Relaxed point defects in Mo2SeS3 (P3m1)

Each is one defect in a periodic cell, named by the atoms that it adds and removes. Nearby atoms may have rearranged, and its site needn't be the most stable one. Unless it was free, the lattice is the bulk crystal's, which may come from another functional.

Ta in place of one Mo atom (Mo17S27Se9Ta, charge +1), relaxed in r2SCAN+rVV10:
54
Lattice="9.6145 0 0 4.8073 8.3264 0 0 0 12.5947" pbc="T T T"
Mo 6.416 -0.001 0.07
Mo 1.609 2.774 0.065
Mo 4.813 2.775 0.068
Mo 8.018 2.774 0.065
Mo 3.211 5.55 0.069
Mo 6.416 5.549 0.069
Mo 9.621 5.55 0.07
Mo 4.813 8.325 0.066
Mo 8.018 8.326 0.07
S 3.215 1.857 1.605
S 6.422 1.858 1.606
S 9.625 1.855 1.602
S 4.818 4.63 1.606
S 8.022 4.628 1.605
S 11.228 4.628 1.606
S 6.418 7.406 1.606
S 9.626 7.406 1.607
S 12.832 7.406 1.607
S 1.622 2.78 4.58
S 4.799 2.766 4.595
S 7.979 2.782 4.583
S 3.199 5.537 4.596
S 6.402 5.54 4.601
S 9.607 5.542 4.601
S 4.802 8.284 4.584
S 8.005 8.313 4.601
S 11.213 8.316 4.598
Mo 3.219 1.848 6.104
Mo 6.397 1.852 6.103
Ta 9.62 1.85 6.095
Mo 4.807 4.621 6.109
Mo 8.002 4.631 6.107
Mo 11.225 4.633 6.104
Mo 6.412 7.384 6.107
Mo 9.618 7.4 6.108
Mo 12.819 7.383 6.105
Se 1.623 2.781 7.835
Se 4.801 2.766 7.819
Se 7.983 2.783 7.834
Se 3.199 5.541 7.819
Se 6.404 5.542 7.817
Se 9.61 5.545 7.815
Se 4.804 8.29 7.834
Se 8.009 8.318 7.815
Se 11.215 8.32 7.815
S 3.216 1.85 11.115
S 6.419 1.85 11.115
S 9.625 1.852 11.112
S 4.818 4.627 11.115
S 8.023 4.628 11.115
S 11.227 4.628 11.116
S 6.422 7.402 11.116
S 9.625 7.403 11.118
S 12.829 7.402 11.116

Ta in place of one Mo atom (Mo17S27Se9Ta, atomic moments summing to 0.9 μB), relaxed in r2SCAN+rVV10:
54
Lattice="9.6145 0 0 4.8073 8.3264 0 0 0 12.5947" pbc="T T T"
Mo 1.608 2.774 0.044
Mo 4.813 2.774 0.046
Mo 8.017 2.774 0.044
Mo 3.21 5.549 0.046
Mo 6.415 5.549 0.046
Mo 9.62 5.55 0.047
Mo 4.813 8.325 0.045
Mo 8.018 8.325 0.047
Mo 11.222 8.325 0.047
S 3.213 1.854 1.589
S 6.419 1.854 1.59
S 9.624 1.853 1.588
S 4.816 4.628 1.59
S 8.021 4.627 1.589
S 11.226 4.627 1.589
S 6.418 7.404 1.589
S 9.624 7.404 1.59
S 12.829 7.404 1.59
S 1.626 2.784 4.593
S 4.801 2.769 4.606
S 7.98 2.784 4.595
S 3.201 5.54 4.608
S 6.404 5.542 4.614
S 9.609 5.544 4.614
S 4.803 8.286 4.595
S 8.008 8.316 4.615
S 11.214 8.318 4.614
Mo 3.222 1.847 6.13
Mo 6.396 1.851 6.13
Ta 9.62 1.85 6.117
Mo 4.807 4.621 6.133
Mo 8.005 4.632 6.132
Mo 11.226 4.635 6.13
Mo 6.414 7.386 6.132
Mo 9.617 7.399 6.132
Mo 12.818 7.383 6.131
Se 4.803 2.767 7.842
Se 3.201 5.541 7.841
Se 6.406 5.542 7.837
Se 9.611 5.545 7.836
Se 8.01 8.317 7.837
Se 11.215 8.319 7.836
Se 1.622 2.781 7.854
Se 7.987 2.782 7.854
Se 4.806 8.293 7.854
S 3.214 1.851 11.095
S 6.418 1.851 11.095
S 9.623 1.852 11.093
S 4.816 4.627 11.095
S 8.021 4.628 11.095
S 11.226 4.628 11.095
S 6.42 7.402 11.095
S 9.623 7.403 11.095
S 12.827 7.402 11.095

Ta in place of one Mo atom (Mo37S57Se19Ta, charge -1), relaxed in r2SCAN+rVV10:
114
Lattice="12.8193 -5.5509 0 -1.6024 13.8773 0 6.4097 0 12.5947" pbc="T T T"
S 9.613 -3.709 1.522
S 12.816 -3.673 1.538
S 4.815 -0.939 1.526
S 8.015 -0.934 1.525
S 11.213 -0.921 1.527
S 3.201 1.84 1.522
S 6.403 1.837 1.525
S 9.609 1.848 1.525
S 1.6 4.628 1.527
S 4.799 4.614 1.525
S 7.999 4.61 1.527
S 11.213 4.618 1.522
S -0.002 7.399 1.525
S 3.202 7.392 1.528
S 6.398 7.388 1.527
S 9.582 7.375 1.539
S 1.609 10.163 1.527
S 4.81 10.164 1.525
S 0.027 12.926 1.537
S 11.215 -2.776 4.636
S 14.421 -2.776 4.635
S 3.204 0 4.636
S 6.409 0 4.637
S 9.613 -0.001 4.636
S 12.818 0 4.636
S 4.807 2.775 4.636
S 8.011 2.775 4.637
S 11.216 2.775 4.635
S 3.204 5.55 4.636
S 6.409 5.55 4.636
S 9.614 5.55 4.636
S 12.818 5.55 4.636
S 1.601 8.326 4.636
S 4.806 8.326 4.636
S 8.011 8.327 4.636
S 11.216 8.326 4.634
S 3.204 11.102 4.636
S 6.408 11.102 4.636
Mo 12.818 -3.701 6.168
Mo 8.011 -0.926 6.171
Mo 11.215 -0.926 6.169
Mo 14.42 -0.926 6.169
Mo 9.614 1.85 6.169
Mo 12.818 1.85 6.169
Mo 3.204 1.85 6.169
Mo 6.409 1.85 6.171
Mo 4.806 4.625 6.17
Mo 8.011 4.625 6.169
Mo 11.216 4.625 6.169
Mo 14.421 4.625 6.169
Mo 3.204 7.401 6.169
Mo 6.409 7.4 6.169
Mo 9.613 7.401 6.168
Mo 12.818 7.401 6.168
Mo 4.806 10.176 6.169
Mo 8.01 10.176 6.17
Mo 3.204 12.952 6.17
Se 11.218 -2.773 7.877
Se 14.423 -2.773 7.877
Se 6.411 0.003 7.879
Se 9.616 0.004 7.878
Se 12.821 0.003 7.877
Se 16.025 0.003 7.876
Se 4.808 2.778 7.878
Se 8.015 2.779 7.878
Se 11.219 2.779 7.877
Se 14.424 2.778 7.877
Se 6.411 5.554 7.877
Se 9.617 5.554 7.877
Se 12.821 5.554 7.877
Se 4.809 8.329 7.877
Se 8.014 8.329 7.877
Se 11.219 8.33 7.876
Se 14.423 8.33 7.877
Se 3.207 11.104 7.878
Se 6.411 11.104 7.878
S 16.022 -3.709 11.031
S 8.038 -0.951 11.015
S 11.226 -0.939 11.027
S 14.425 -0.934 11.029
S 17.622 -0.92 11.027
S 9.611 1.84 11.03
S 12.813 1.836 11.029
S 16.018 1.848 11.03
S 6.406 1.877 11.014
S 8.01 4.629 11.026
S 11.208 4.614 11.029
S 14.408 4.61 11.027
S 6.407 7.399 11.029
S 9.612 7.392 11.026
S 12.807 7.388 11.027
S 15.992 7.375 11.014
S 4.803 10.168 11.031
S 8.019 10.162 11.027
S 11.219 10.164 11.029
Mo 14.421 -2.784 12.574
Mo 17.613 -2.763 12.573
Mo 9.634 -0.009 12.573
Mo 12.822 -0.014 12.574
Mo 16.023 0.001 12.574
Mo 8.021 2.786 12.573
Mo 11.212 2.765 12.573
Mo 14.41 2.765 12.574
Mo 17.623 2.77 12.574
Mo 9.609 5.547 12.574
Mo 12.808 5.537 12.574
Mo 16.008 5.523 12.573
Mo 6.408 5.552 12.574
Mo 8.015 8.317 12.574
Mo 11.211 8.313 12.574
Mo 14.399 8.318 12.573
Mo 6.418 11.074 12.573
Mo 9.62 11.089 12.574
Ta 4.804 13.871 12.575
